Relaxed point defects in BaSiO3 (R-3m)

Each is one defect in a periodic cell, named by the atoms that it adds and removes. Nearby atoms may have rearranged, and its site needn't be the most stable one. Unless it was free, the lattice is the bulk crystal's, which may come from another functional.

One interstitial Ag atom (AgBa18O54Si18, charge +1), loosely relaxed in r2SCAN:
91
Lattice="-2.7759 -8.0134 6.6555 -8.3278 1.6027 6.6555 -8.3278 -1.6027 -6.6555" pbc="T T T"
O -9.924 -2.535 -4.466
Si -11.101 -3.228 -3.291
Ba -8.31 -1.613 -2.415
O -11.104 -1.872 -2.204
O -5.569 -1.862 -2.157
O -9.926 -3.893 -2.135
O -6.762 -3.903 -2.148
Si -11.102 -3.239 -0.906
Si -5.569 -3.216 -0.934
Ba -11.1 -9.612 0.014
O -9.723 -7.206 -0.009
Ba -13.874 -4.808 0.01
O -11.1 -4.809 0.012
Ba -8.334 -4.814 0.01
O -12.485 -2.393 0.01
O -9.726 -2.395 0.008
O -6.944 -2.411 -0.012
O -4.181 -2.418 0.048
Si -11.105 -6.406 0.93
Si -13.936 -1.639 0.921
Si -8.274 -1.636 0.923
Si -2.773 -1.607 1.028
Ag -11.108 -0.015 1.946
O -11.091 -7.762 2.142
O -15.492 -5.728 2.146
O -12.267 -5.723 2.148
O -9.914 -5.725 2.157
O -6.733 -5.666 2.16
O -13.941 -3.007 2.17
O -8.269 -2.999 2.168
O -2.774 -2.97 2.197
O -15.134 -0.957 2.165
O -12.858 -1 2.168
O -9.356 -0.998 2.168
O -7.079 -0.947 2.166
O -3.948 -0.932 2.187
Ba -13.881 -8.008 2.313
Ba -8.349 -7.995 2.397
Ba -16.68 -3.225 2.405
Ba -11.1 -3.234 2.412
Ba -5.533 -3.2 2.406
Si -11.082 -6.399 3.308
Si -5.549 -6.335 3.335
Si -13.954 -1.642 3.342
Si -8.26 -1.642 3.345
Ba -13.886 -4.79 4.229
Ba -5.571 -0.009 4.241
Ba -8.32 -4.807 4.257
Ba -2.776 -4.808 4.263
O -15.512 -7.079 4.418
O -12.251 -7.076 4.417
O -9.915 -7.084 4.485
O -6.722 -7.071 4.492
O -4.381 -7.071 4.494
O -16.669 -5.053 4.486
O -11.093 -5.046 4.485
O -5.55 -5.02 4.502
O -12.726 -2.287 4.496
O -9.487 -2.289 4.497
O -7.124 -2.299 4.511
O -3.952 -2.29 4.521
O -8.315 -0.262 4.502
Ba -11.104 0.004 4.659
Si -16.693 -6.391 5.711
Si -11.068 -6.39 5.712
Si -5.552 -6.38 5.711
Si -8.313 -1.624 5.725
Ba -13.88 -7.997 6.026
O -16.653 -8.008 6.646
O -11.109 -8.009 6.645
O -15.269 -5.618 6.639
O -12.492 -5.617 6.639
O -9.711 -5.603 6.644
O -6.934 -5.602 6.648
O -4.167 -5.601 6.65
O -13.887 -3.206 6.638
O -6.936 -0.809 6.644
Ba -8.333 -8.004 6.669
O -5.55 -7.996 6.702
Ba -11.103 -3.217 6.67
O -8.324 -3.205 6.654
O -9.702 -0.816 6.707
Si -8.324 -4.801 7.583
Si -13.883 -4.746 7.57
O -8.341 -6.164 8.795
O -13.879 -6.009 8.813
O -12.689 -4.063 8.815
O -9.52 -4.128 8.805
Ba -11.084 -6.396 9.052
Si -8.351 -4.799 9.96
O -9.521 -5.486 11.139

One interstitial Ag atom (AgBa18O54Si18, charge +3), loosely relaxed in r2SCAN:
91
Lattice="-2.7759 -8.0134 6.6555 -8.3278 1.6027 6.6555 -8.3278 -1.6027 -6.6555" pbc="T T T"
O -9.896 -2.519 -4.566
Ba -8.412 -1.438 -2.49
O -5.615 -1.764 -2.267
O -9.799 -3.918 -2.246
O -11.05 -1.89 -2.221
Ag -7.55 -4.376 -2.072
Si -11.016 -3.253 -0.994
Si -5.542 -2.79 -0.894
O -4.121 -2.287 -0.162
O -7.003 -2.199 -0.207
O -12.499 -2.434 -0.075
Ba -11.12 -0.08 -0.062
O -9.716 -7.222 -0.004
O -11.077 -4.811 -0.03
O -9.711 -2.453 -0.046
O -13.9 -0.128 -0.035
O -5.93 -4.158 0.127
Ba -8.425 -4.904 0.465
Si -13.887 -1.702 0.716
Si -11.152 -6.448 0.903
Si -8.331 -1.528 0.857
Si -2.747 -1.527 0.873
Ba -16.748 -3.246 2.009
O -11.105 -7.744 2.132
O -6.667 -5.802 2.141
O -15.48 -5.702 2.105
O -12.275 -5.717 2.105
O -13.888 -2.876 2.054
O -8.284 -2.942 2.09
O -2.774 -2.941 2.053
O -9.495 -0.927 2.082
O -7.129 -0.917 2.081
O -3.929 -0.917 2.105
O -9.94 -5.711 2.215
O -15.145 -0.899 2.216
O -12.599 -0.863 2.19
Ba -13.885 -8.019 2.332
Ba -11.109 -3.197 2.338
Ba -8.336 -7.982 2.376
Ba -5.509 -3.194 2.508
Si -13.842 -1.426 3.1
Si -8.317 -1.602 3.229
Si -11.104 -6.383 3.316
Si -5.517 -6.408 3.333
Si -2.725 -1.607 3.25
Ba -13.827 -5.004 4.098
Ba -2.729 -4.816 4.235
Ba -5.524 0.007 4.163
Ba -11.022 0.059 4.21
Ba -8.328 -4.81 4.274
O -12.292 -7.096 4.436
O -9.529 -2.281 4.398
O -7.165 -2.288 4.424
O -3.834 -2.324 4.441
O -8.317 -0.252 4.407
O -15.476 -7.089 4.457
O -9.946 -7.055 4.49
O -6.706 -7.084 4.485
O -4.354 -7.094 4.49
O -16.595 -4.997 4.476
O -11.155 -5.032 4.499
O -5.525 -5.048 4.477
O -13.556 -2.371 4.484
Si -8.351 -1.611 5.583
Si -16.626 -6.397 5.703
Si -11.128 -6.43 5.714
Si -5.534 -6.407 5.698
O -13.664 -3.822 6.436
O -9.729 -0.783 6.546
O -11.118 -8.005 6.606
O -5.533 -7.98 6.635
O -9.71 -5.58 6.641
O -6.93 -5.586 6.63
O -4.156 -5.608 6.631
O -8.347 -3.209 6.564
Ba -5.536 -3.233 6.572
O -6.948 -0.82 6.56
Ba -8.324 -7.87 6.676
O -15.332 -5.774 6.706
O -12.46 -5.785 6.692
Ba -11.108 -3.235 6.674
Si -13.822 -5.062 7.637
Si -8.325 -4.801 7.558
O -8.314 -6.142 8.794
O -12.673 -4.202 8.805
O -9.496 -4.11 8.791
O -13.852 -6.264 8.851
Ba -11.062 -6.412 9.043
Si -8.31 -4.784 9.948
O -9.469 -5.431 11.137
Ba -11.078 -6.398 13.246

One interstitial Ag atom (AgBa18O54Si18, charge -1), loosely relaxed in r2SCAN:
91
Lattice="-2.7759 -8.0134 6.6555 -8.3278 1.6027 6.6555 -8.3278 -1.6027 -6.6555" pbc="T T T"
O -9.914 -2.541 -4.326
Si -11.101 -3.23 -3.127
Ba -8.329 -1.606 -2.404
O -6.809 -3.946 -2.193
O -5.629 -1.897 -2.222
O -11.1 -1.85 -2.089
O -9.912 -3.892 -2.04
Si -5.696 -3.305 -0.991
Si -11.09 -3.216 -0.79
O -12.369 -7.048 -0.062
O -15.067 -2.434 -0.112
O -7.146 -2.446 -0.112
O -9.7 -7.24 -0.005
Ba -8.367 -4.862 0.033
Ba -13.834 -4.807 0.047
Ba -5.524 -0.054 0.025
O -13.887 -0.009 -0.032
O -11.064 -4.761 0.099
O -4.632 -2.688 0.069
O -12.425 -2.401 0.073
O -9.763 -2.395 0.066
Si -11.106 -6.405 0.934
Si -13.914 -1.661 0.882
Si -8.302 -1.681 0.894
Si -2.773 -1.624 1.259
O -11.108 -7.78 2.145
O -6.742 -5.703 2.144
O -15.15 -0.998 2.113
O -12.867 -0.99 2.109
O -9.347 -0.99 2.11
O -7.065 -0.994 2.117
O -15.472 -5.75 2.164
O -9.917 -5.758 2.168
O -12.269 -5.729 2.187
O -13.931 -3.026 2.159
O -8.286 -3.02 2.167
O -2.775 -2.998 2.348
O -3.963 -0.937 2.336
Ba -13.872 -8.002 2.35
Ba -8.349 -8.037 2.389
Ba -16.664 -3.257 2.401
Ba -5.56 -3.228 2.414
Ba -11.1 -3.228 2.466
Ag -11.107 -0.038 2.543
Si -11.096 -6.426 3.325
Si -5.543 -6.383 3.292
Si -13.952 -1.652 3.298
Si -8.268 -1.642 3.313
Ba -13.883 -4.836 4.236
Ba -8.336 -4.832 4.246
Ba -2.758 -4.831 4.29
Ba -5.556 -0.013 4.253
O -15.494 -7.122 4.443
O -6.723 -7.07 4.436
O -4.366 -7.05 4.419
O -12.771 -2.328 4.443
O -8.261 -0.284 4.43
O -12.269 -7.104 4.455
O -9.918 -7.108 4.478
O -16.662 -5.089 4.481
O -11.09 -5.069 4.492
O -5.552 -5.011 4.478
O -9.461 -2.314 4.456
O -7.095 -2.341 4.482
O -3.948 -2.298 4.625
Ba -11.112 -0.03 5.139
Si -16.677 -6.434 5.715
Si -11.071 -6.414 5.73
Si -5.583 -6.297 5.67
Si -8.212 -1.707 5.69
Ba -13.871 -7.997 6.314
O -13.997 -3.393 6.535
O -11.1 -7.997 6.635
O -15.31 -5.69 6.642
O -12.477 -5.627 6.626
O -9.732 -5.638 6.644
O -6.991 -5.53 6.594
O -8.263 -3.325 6.601
O -5.5 -7.541 6.716
Ba -11.11 -3.181 6.679
O -9.264 -1.024 6.732
Ba -8.358 1.571 6.659
Si -13.903 -4.781 7.526
Si -8.297 -4.811 7.541
O -13.869 -6.042 8.732
O -8.321 -6.183 8.776
O -12.705 -4.064 8.769
O -9.5 -4.148 8.786
Ba -11.087 -6.422 9.031
Si -8.335 -4.831 9.952
O -9.515 -5.513 11.117

One interstitial Ag atom (AgBa18O54Si18, atomic moments summing to 0.7 μB), loosely relaxed in r2SCAN:
91
Lattice="-2.7759 -8.0134 6.6555 -8.3278 1.6027 6.6555 -8.3278 -1.6027 -6.6555" pbc="T T T"
O -9.892 -2.541 -4.396
Si -11.098 -3.234 -3.174
Ba -8.315 -1.613 -2.403
O -6.789 -3.936 -2.166
O -5.605 -1.892 -2.197
O -9.918 -3.896 -2.083
O -11.101 -1.859 -2.146
Si -5.648 -3.283 -0.958
Si -11.094 -3.229 -0.82
O -15.143 -2.428 -0.067
O -7.082 -2.438 -0.066
O -9.712 -7.23 -0.002
O -12.412 -7.104 -0.037
Ba -8.354 -4.853 0.031
Ba -13.851 -4.808 0.027
O -12.445 -2.407 0.046
O -13.883 -0.014 -0.015
Ba -5.543 -0.03 0.024
O -11.08 -4.783 0.061
O -4.507 -2.626 0.07
O -9.757 -2.402 0.05
Si -11.112 -6.413 0.939
Si -13.932 -1.66 0.905
Si -8.287 -1.674 0.916
Si -2.725 -1.624 1.213
O -11.106 -7.78 2.149
O -15.151 -0.992 2.14
O -12.875 -1.004 2.139
O -9.34 -1.002 2.146
O -7.061 -0.985 2.147
O -9.92 -5.751 2.169
O -15.476 -5.747 2.169
O -12.271 -5.732 2.177
O -6.742 -5.693 2.159
O -13.935 -3.029 2.165
O -8.281 -3.023 2.176
O -3.936 -0.944 2.246
O -2.756 -2.993 2.267
Ag -11.107 -0.048 2.285
Ba -13.876 -7.994 2.354
Ba -8.36 -8.022 2.401
Ba -16.647 -3.264 2.422
Ba -5.554 -3.232 2.415
Ba -11.102 -3.251 2.457
Si -11.093 -6.424 3.324
Si -5.546 -6.367 3.32
Si -13.957 -1.659 3.322
Si -8.262 -1.653 3.338
Ba -13.885 -4.826 4.241
Ba -5.563 -0.015 4.249
Ba -8.33 -4.833 4.256
Ba -2.765 -4.832 4.278
O -15.499 -7.114 4.443
O -12.264 -7.103 4.448
O -9.92 -7.108 4.488
O -6.722 -7.078 4.462
O -4.371 -7.065 4.453
O -16.664 -5.084 4.493
O -11.094 -5.071 4.497
O -5.551 -5.025 4.497
O -12.752 -2.321 4.459
O -9.478 -2.308 4.48
O -7.114 -2.33 4.505
O -8.293 -0.282 4.466
O -3.95 -2.3 4.568
Ba -11.124 -0.019 4.953
Si -16.681 -6.423 5.724
Si -11.07 -6.416 5.732
Si -5.562 -6.337 5.702
Si -8.261 -1.676 5.722
Ba -13.879 -8.002 6.197
O -11.108 -8.01 6.649
O -12.488 -5.64 6.643
O -6.971 -5.55 6.625
O -13.962 -3.345 6.58
O -8.286 -3.287 6.632
O -5.52 -7.673 6.725
O -15.297 -5.677 6.655
O -9.726 -5.635 6.651
Ba -11.116 -3.227 6.676
O -9.41 -0.973 6.747
Ba -8.324 1.591 6.658
Si -13.899 -4.774 7.556
Si -8.3 -4.81 7.565
O -8.324 -6.183 8.792
O -13.873 -6.033 8.78
O -12.696 -4.066 8.796
O -9.504 -4.146 8.803
Ba -11.075 -6.412 9.048
Si -8.338 -4.828 9.963
O -9.516 -5.509 11.134

One interstitial Ag atom (AgBa18O54Si18, charge +2, atomic moments summing to 0.9 μB), loosely relaxed in r2SCAN:
91
Lattice="-2.7759 -8.0134 6.6555 -8.3278 1.6027 6.6555 -8.3278 -1.6027 -6.6555" pbc="T T T"
Ba -8.328 -1.599 -6.641
O -9.928 -2.545 -4.464
Si -11.105 -3.232 -3.287
Ba -8.316 -1.616 -2.426
O -6.754 -3.896 -2.151
O -11.107 -1.877 -2.203
O -5.562 -1.857 -2.157
O -9.929 -3.895 -2.129
Si -11.109 -3.243 -0.905
Si -5.567 -3.214 -0.93
O -9.721 -7.209 -0.006
Ba -13.875 -4.808 0.006
O -11.101 -4.81 0.016
Ba -8.34 -4.815 -0.003
O -12.478 -2.39 0.009
O -9.727 -2.388 0.014
O -6.944 -2.41 -0.007
O -8.34 -0.002 -0.007
O -4.186 -2.422 0.054
Si -11.106 -6.408 0.931
Si -13.925 -1.629 0.905
Si -8.283 -1.645 0.897
Si -2.777 -1.611 1.035
Ag -11.097 0.002 1.964
O -11.092 -7.765 2.142
O -15.488 -5.722 2.143
O -12.268 -5.726 2.149
O -9.915 -5.728 2.159
O -6.733 -5.695 2.156
O -13.912 -2.981 2.166
O -8.295 -2.984 2.165
O -2.777 -2.979 2.2
O -12.815 -0.991 2.16
O -9.365 -0.971 2.162
O -15.095 -0.942 2.16
O -7.12 -0.938 2.164
O -3.954 -0.938 2.19
Ba -13.882 -8.01 2.321
Ba -8.377 -7.991 2.402
Ba -11.111 -3.26 2.418
Ba -16.674 -3.219 2.408
Ba -5.533 -3.198 2.409
Si -11.087 -6.404 3.31
Si -5.567 -6.335 3.345
Si -13.94 -1.631 3.35
Si -8.269 -1.653 3.355
Ba -13.887 -4.79 4.219
Ba -5.566 -0.006 4.24
Ba -8.332 -4.812 4.26
Ba -2.771 -4.805 4.271
O -15.51 -7.076 4.421
O -12.254 -7.077 4.42
O -9.919 -7.088 4.489
O -6.726 -7.078 4.484
O -4.392 -7.071 4.487
O -16.667 -5.051 4.492
O -11.097 -5.049 4.487
O -5.557 -5.021 4.496
O -12.721 -2.282 4.497
O -9.495 -2.288 4.49
O -7.128 -2.301 4.506
O -3.957 -2.294 4.522
O -8.322 -0.268 4.495
Ba -11.102 0.002 4.676
Si -16.696 -6.393 5.71
Si -11.07 -6.39 5.713
Si -5.553 -6.378 5.72
Si -8.312 -1.625 5.734
Ba -13.88 -8.002 6.022
O -16.643 -8.008 6.647
O -15.26 -5.622 6.649
O -12.499 -5.615 6.64
O -9.715 -5.604 6.648
O -6.933 -5.603 6.642
O -4.167 -5.603 6.646
O -13.888 -3.205 6.644
O -8.324 -3.202 6.648
O -6.932 -0.805 6.644
Ba -8.331 -8 6.662
O -5.553 -7.994 6.705
Ba -11.097 -3.216 6.662
O -9.698 -0.82 6.709
Si -13.897 -4.748 7.542
Si -8.32 -4.797 7.582
O -8.336 -6.158 8.794
O -13.84 -6.024 8.806
O -12.701 -4.098 8.813
O -9.515 -4.121 8.806
Ba -11.048 -6.374 9.062
Si -8.344 -4.793 9.96
O -9.518 -5.484 11.14

One interstitial Al atom (AlBa18O54Si18, charge +3), loosely relaxed in r2SCAN:
91
Lattice="-2.7759 -8.0134 6.6555 -8.3278 1.6027 6.6555 -8.3278 -1.6027 -6.6555" pbc="T T T"
O -9.935 -2.556 -4.46
Si -11.117 -3.235 -3.285
Ba -8.31 -1.625 -2.448
O -6.726 -3.885 -2.184
O -11.112 -1.867 -2.197
O -9.936 -3.887 -2.124
O -5.543 -1.849 -2.149
Si -11.113 -3.237 -0.91
Si -5.563 -3.218 -0.937
O -9.71 -7.219 -0.013
O -11.104 -4.795 0.015
Ba -8.351 -4.829 -0.032
O -5.575 -4.814 -0.012
O -12.495 -2.353 0.005
O -9.728 -2.362 0
O -6.949 -2.428 -0.005
O -13.836 -0.036 -0.023
O -8.383 -0.039 -0.015
O -4.2 -2.438 0.065
O -2.785 0.007 0.059
Si -13.942 -1.646 0.833
Si -8.291 -1.644 0.843
Si -11.116 -6.417 0.924
Si -2.788 -1.627 1.045
O -11.11 -7.78 2.129
O -6.712 -5.857 2.126
O -15.479 -5.717 2.133
O -12.286 -5.743 2.137
O -13.791 -2.875 2.135
O -8.422 -2.892 2.137
O -14.937 -0.892 2.127
O -7.276 -0.901 2.135
Al -11.102 -0.005 2.068
O -9.93 -5.743 2.156
O -2.794 -2.993 2.21
O -3.974 -0.956 2.194
Ba -13.891 -8.022 2.311
O -12.539 -0.828 2.28
O -9.663 -0.838 2.251
Ba -8.402 -7.977 2.407
Ba -11.103 -3.292 2.424
Ba -16.664 -3.216 2.409
Ba -5.57 -3.224 2.409
Si -11.116 -6.426 3.303
Si -5.561 -6.424 3.341
Si -13.863 -1.593 3.345
Si -8.348 -1.612 3.35
Ba -13.883 -4.785 4.192
Ba -5.585 -0.02 4.201
Ba -8.339 -4.827 4.259
Ba -2.776 -4.819 4.256
O -15.486 -7.089 4.423
O -12.288 -7.106 4.42
O -9.951 -7.109 4.491
O -6.729 -7.106 4.49
O -4.392 -7.105 4.49
O -16.65 -5.058 4.489
O -11.123 -5.075 4.49
O -5.558 -5.055 4.457
O -12.701 -2.277 4.504
O -9.526 -2.292 4.494
O -7.164 -2.296 4.471
O -3.966 -2.288 4.532
O -8.349 -0.264 4.508
Ba -11.105 -0.002 4.706
Si -16.683 -6.403 5.7
Si -11.091 -6.408 5.704
Si -5.56 -6.381 5.713
Si -8.335 -1.648 5.723
Ba -13.887 -8.019 6.071
Ba -2.776 -8.005 6.649
O -12.544 -5.65 6.631
O -15.237 -5.645 6.632
O -9.742 -5.625 6.644
O -6.943 -5.601 6.624
O -4.168 -5.603 6.625
O -8.328 -3.218 6.633
Ba -5.549 -3.219 6.637
O -6.947 -0.825 6.648
Ba -8.342 -8.001 6.656
Ba -11.104 -3.237 6.673
O -9.704 -0.837 6.722
Si -13.893 -4.77 7.49
Si -8.32 -4.798 7.575
O -8.329 -6.155 8.785
O -12.744 -4.252 8.781
O -9.503 -4.119 8.803
O -13.886 -6.35 8.871
Ba -11.039 -6.369 9.064
Si -8.324 -4.795 9.954
O -9.494 -5.492 11.142

One interstitial Al atom (AlBa18O54Si18, charge +1), loosely relaxed in r2SCAN:
91
Lattice="-2.7759 -8.0134 6.6555 -8.3278 1.6027 6.6555 -8.3278 -1.6027 -6.6555" pbc="T T T"
O -9.916 -2.572 -4.523
Ba -8.36 -1.596 -2.363
O -9.903 -3.94 -2.193
O -6.741 -3.858 -2.153
O -11.124 -1.918 -2.178
O -5.544 -1.835 -2.087
Si -11.051 -3.368 -0.99
Si -5.534 -3.186 -0.888
O -9.731 -7.056 -0.063
O -11.067 -4.933 -0.07
Ba -8.284 -4.725 0.016
O -5.513 -4.738 0.019
O -12.308 -2.789 -0.022
O -9.686 -2.426 -0.026
O -6.932 -2.396 0.024
O -4.158 -2.425 0.017
O -2.749 -0.101 -0.037
O -8.361 -0.032 -0.013
Ba -5.563 -0.043 0.033
Al -13.904 -2.622 0.608
Si -11.017 -6.389 0.919
Si -2.777 -1.679 0.916
Si -8.338 -1.625 0.921
Si -13.886 -0.562 1.155
O -11.061 -7.736 2.128
O -15.495 -5.784 2.116
O -12.287 -5.738 2.096
O -8.336 -2.982 2.141
O -2.769 -3.005 2.144
O -3.946 -0.948 2.147
O -9.938 -5.667 2.193
O -6.705 -5.696 2.178
O -9.509 -0.948 2.152
O -7.151 -0.935 2.166
O -13.9 -2.985 2.322
O -15.081 -0.652 2.31
O -12.69 -0.693 2.301
Ba -13.866 -8.055 2.372
Ba -16.695 -3.245 2.399
Ba -11.084 -3.212 2.394
Ba -5.55 -3.231 2.388
Ba -8.339 -7.729 2.632
Si -11.153 -6.395 3.314
Si -5.518 -6.439 3.296
Si -8.314 -1.641 3.301
Si -2.783 -1.64 3.293
Si -13.887 -1.586 3.414
Ba -2.773 -4.862 4.216
Ba -13.863 -4.807 4.248
Ba -5.545 -0.033 4.203
Ba -8.344 -4.822 4.273
Ba -11.075 -0.034 4.274
O -4.352 -7.165 4.444
O -16.652 -4.982 4.414
O -7.181 -2.396 4.437
O -3.936 -2.382 4.423
O -12.313 -7.103 4.454
O -9.975 -7.087 4.514
O -6.695 -7.145 4.492
O -15.473 -7.046 4.521
O -11.128 -5.056 4.484
O -5.53 -5.13 4.475
O -9.537 -2.357 4.456
O -12.693 -2.263 4.492
O -8.312 -0.333 4.504
Si -5.537 -6.565 5.704
Si -11.119 -6.415 5.72
Si -16.637 -6.138 5.69
Si -8.422 -1.78 5.679
O -15.176 -5.368 6.539
Ba -5.56 -3.594 6.475
Ba -13.839 -8.032 6.557
O -4.194 -5.777 6.631
O -6.954 -5.75 6.648
O -12.486 -5.645 6.639
O -8.425 -3.429 6.575
O -9.756 -0.889 6.63
Ba -8.348 1.544 6.578
O -9.761 -5.696 6.686
Ba -11.135 -3.252 6.661
O -7.171 -1.26 6.672
O -16.562 -7.292 6.903
Si -8.39 -4.874 7.588
Si -13.891 -4.783 7.563
O -13.918 -6.16 8.764
O -12.685 -4.158 8.791
O -9.518 -4.186 8.832
O -8.338 -6.222 8.85
Ba -11.121 -6.457 9.032
Si -8.315 -4.848 9.98
O -9.465 -5.466 11.214

One interstitial Al atom (AlBa18O54Si18, charge +2, atomic moments summing to 0.6 μB), loosely relaxed in r2SCAN:
91
Lattice="-2.7759 -8.0134 6.6555 -8.3278 1.6027 6.6555 -8.3278 -1.6027 -6.6555" pbc="T T T"
O -9.932 -2.564 -4.459
Ba -8.299 -1.621 -2.451
O -6.716 -3.873 -2.19
O -11.111 -1.934 -2.215
O -9.925 -3.924 -2.128
O -5.555 -1.84 -2.115
Si -11.106 -3.249 -0.919
Si -5.558 -3.208 -0.928
O -9.707 -7.215 -0.011
O -11.097 -4.794 0.019
Ba -8.347 -4.818 -0.031
O -5.579 -4.801 0.002
O -15.263 -2.424 0.009
O -12.487 -2.353 0.004
O -9.719 -2.358 0
O -6.947 -2.424 0.007
O -13.845 -0.031 -0.022
O -8.365 -0.028 -0.02
O -4.192 -2.429 0.072
O -2.78 0.017 0.076
Si -13.923 -1.634 0.841
Si -11.114 -6.407 0.927
Si -8.294 -1.629 0.851
Si -2.785 -1.619 1.029
Al -11.099 -0.003 1.887
O -11.085 -7.76 2.132
O -6.713 -5.859 2.131
O -15.483 -5.697 2.141
O -12.261 -5.718 2.143
O -9.903 -5.723 2.149
O -13.776 -2.871 2.144
O -8.418 -2.883 2.143
O -14.926 -0.879 2.135
O -7.266 -0.888 2.139
O -2.787 -2.999 2.205
O -3.968 -0.965 2.196
Ba -13.881 -8.015 2.319
Ba -8.37 -7.98 2.405
Ba -11.094 -3.26 2.424
Ba -16.642 -3.194 2.409
Ba -5.578 -3.229 2.409
O -12.527 -0.821 2.396
O -9.655 -0.83 2.36
Si -5.557 -6.467 3.341
Si -11.063 -6.391 3.297
Si -2.785 -1.667 3.364
Si -13.822 -1.569 3.351
Si -8.374 -1.581 3.353
Ba -13.877 -4.769 4.192
Ba -5.587 -0.015 4.203
Ba -8.311 -4.801 4.252
Ba -2.796 -4.824 4.255
O -12.208 -7.054 4.399
O -15.55 -7.046 4.397
O -5.556 -5.059 4.45
O -9.892 -7.079 4.487
O -6.735 -7.088 4.53
O -4.379 -7.089 4.53
O -16.681 -5.024 4.486
O -11.076 -5.033 4.487
O -12.701 -2.287 4.541
O -9.512 -2.289 4.528
O -7.16 -2.278 4.466
O -3.97 -2.325 4.529
O -8.328 -0.248 4.54
Ba -11.099 0.005 4.667
Si -16.701 -6.382 5.689
Si -11.056 -6.385 5.694
Si -5.556 -6.376 5.712
Si -8.328 -1.632 5.729
Ba -13.882 -8.001 5.856
O -15.234 -5.63 6.633
O -12.542 -5.626 6.63
O -9.73 -5.611 6.645
O -6.927 -5.585 6.645
O -4.168 -5.588 6.646
O -8.313 -3.213 6.641
Ba -5.539 -3.203 6.636
Ba -8.326 -8 6.665
Ba -2.783 -8.01 6.657
Ba -11.099 -3.215 6.671
O -9.695 -0.833 6.729
Si -13.89 -4.759 7.493
Si -8.306 -4.783 7.576
O -8.335 -6.137 8.782
O -12.737 -4.251 8.784
O -9.511 -4.099 8.797
O -13.879 -6.357 9.024
Ba -11.055 -6.372 9.054
Si -8.358 -4.768 9.948
O -9.535 -5.472 11.137

One interstitial Li atom (Ba18LiO54Si18, charge +1), loosely relaxed in r2SCAN:
91
Lattice="-2.7759 -8.0134 6.6555 -8.3278 1.6027 6.6555 -8.3278 -1.6027 -6.6555" pbc="T T T"
Ba -8.319 -1.62 -6.626
O -9.927 -2.556 -4.457
Si -11.108 -3.235 -3.288
Ba -8.305 -1.636 -2.403
O -6.721 -3.901 -2.16
O -11.107 -1.87 -2.168
O -9.928 -3.906 -2.129
O -5.54 -1.861 -2.135
Si -11.102 -3.243 -0.909
Si -5.567 -3.237 -0.918
O -9.712 -7.228 0.005
Ba -13.876 -4.822 0.015
O -11.1 -4.822 0.022
Ba -8.327 -4.826 0.019
O -5.558 -4.823 0.012
O -15.257 -2.423 0.014
O -12.477 -2.4 0.014
O -9.727 -2.401 0.013
O -6.951 -2.424 0.016
O -4.166 -2.429 0.048
O -13.854 -0.018 -0.001
O -8.352 -0.019 0.005
Ba -5.562 -0.02 0.028
O -2.777 -0.017 0.043
Si -11.105 -6.427 0.949
Si -13.855 -1.61 0.942
Si -8.348 -1.617 0.942
Si -2.78 -1.631 1.014
Li -11.099 -0.019 2.063
O -11.1 -7.787 2.164
O -6.726 -5.794 2.165
O -15.477 -5.739 2.167
O -12.276 -5.747 2.167
O -9.924 -5.749 2.175
O -8.361 -2.957 2.176
O -2.779 -2.992 2.208
O -13.84 -2.948 2.174
O -3.96 -0.954 2.199
O -15.01 -0.923 2.171
O -12.652 -0.91 2.195
O -9.551 -0.914 2.195
O -7.193 -0.928 2.172
Ba -13.877 -8.034 2.358
Ba -8.349 -8.013 2.412
Ba -11.096 -3.25 2.425
Ba -16.645 -3.215 2.41
Ba -5.567 -3.238 2.413
Si -5.554 -6.45 3.34
Si -11.102 -6.43 3.331
Si -8.354 -1.612 3.349
Si -13.854 -1.605 3.35
Ba -13.874 -4.803 4.25
Ba -5.576 -0.028 4.246
Ba -8.33 -4.831 4.266
Ba -2.781 -4.83 4.267
O -15.48 -7.105 4.464
O -12.28 -7.112 4.466
O -9.931 -7.113 4.506
O -6.727 -7.121 4.51
O -4.38 -7.119 4.509
O -16.653 -5.069 4.503
O -11.108 -5.076 4.507
O -5.554 -5.078 4.49
O -12.693 -2.293 4.518
O -9.514 -2.298 4.518
O -7.161 -2.298 4.498
O -3.957 -2.302 4.528
O -8.337 -0.26 4.519
Ba -11.1 -0.018 4.535
Si -16.672 -6.419 5.721
Si -11.087 -6.422 5.725
Si -5.553 -6.412 5.724
Si -8.316 -1.63 5.736
Ba -13.879 -8.028 6.274
O -15.254 -5.644 6.652
O -12.507 -5.646 6.657
O -9.721 -5.628 6.664
O -6.938 -5.621 6.657
O -4.162 -5.621 6.655
Ba -11.105 -3.236 6.688
O -8.323 -3.223 6.662
O -9.713 -0.828 6.705
Si -13.885 -4.855 7.591
Si -8.321 -4.814 7.601
O -13.879 -6.24 8.839
O -8.327 -6.176 8.815
O -12.711 -4.192 8.82
O -9.502 -4.137 8.825
Ba -11.081 -6.419 9.072
Si -8.328 -4.819 9.983
O -9.502 -5.504 11.157
